Computed properties of La2TeSeO6F2 (P1)

This crystal was modelled from LaSeO3F (P-1; itself a constructed crystal) by replacing 50% of the Se by Te in an ordered pattern.

We optimised the atoms and lattice with plane-wave r2SCAN in our DFT code. We then ran the hybrid HSE06 (our DFT code) on the result. For comparison we relaxed it with PBEsol (our DFT code).

Computing times, on virtual CPUs of a shared AMD EPYC server
Method | k-points | One run
r2SCAN (our DFT code) | 5×4×3 | 1.7 min on 1 CPU
PBEsol (our DFT code) | 5×4×3 | 52 s on 1 CPU
r2SCAN+D4 (our DFT code) | 5×4×3 | 1.7 min on 2 CPUs
HSE06 (our DFT code) | 3×2×2 | 55 s on 1 CPU
DD-RSH-CAM+SOC (our DFT code) | 3×2×2 | 4.4 min on 2 CPUs
HSE06+BSE (VASP) | 5×3×3 | not given
One run is the wall time to compute the 12-atom cell from scratch, at fixed geometry with those k-points, plus any analysis of its bands, orbitals and charges, which differs between methods. One run of DD-RSH-CAM+SOC (our DFT code) leaves out the run for its permittivity. The time of a method with +BSE in its name includes its semilocal bands and screening, but not the run whose gap it borrows.

Spin-orbit coupling is left out of the properties listed below, though the crystal holds Te.

Property | r2SCAN | HSE06 | PBEsol
Band gap (eV) | 4.42 | 5.36 | 3.84
Formation energy (eV/atom) | −2.584 | n/a | −2.439
Volume per atom (Å³) | 19.12 | n/a | 19.04
Mean static permittivity | 8.8 | n/a | 9.3
Bulk modulus (GPa) | n/a | n/a | 28
Harmonic-mean hole mass (m_e) | 2.27 | n/a | 1.98

In r2SCAN the valence edge is mainly O p. The hybrid DD-RSH-CAM+SOC in our DFT code disagrees on the band gap, giving 7.20 eV. The machine-learned potential SevenNet-l3i5+D3(BJ) has no result, as it relaxes the crystal to another structure.

At 0 K, r2SCAN finds no imaginary vibration at the zone centre.

The crystal is triclinic (P1). Its primitive cell in extended XYZ format, in Å:
12
Lattice="-0.2959 0.0434 -4.6193 -0.274 6.8115 0.7383 7.3281 -0.336 0.4325" pbc="T T T"
O 6.775 0.901 0.499
O 0.032 5.555 -3.917
O 1.776 3.348 0.168
O 4.912 3.238 -3.553
O 4.266 0.959 -0.407
O 2.451 5.512 -3.151
F 5.278 5.278 -1.106
F 1.486 1.201 -2.273
Te 5.704 2.172 -0.389
Se 1.11 4.43 -3.191
La 1.883 0.909 0.02
La 4.877 5.61 -3.391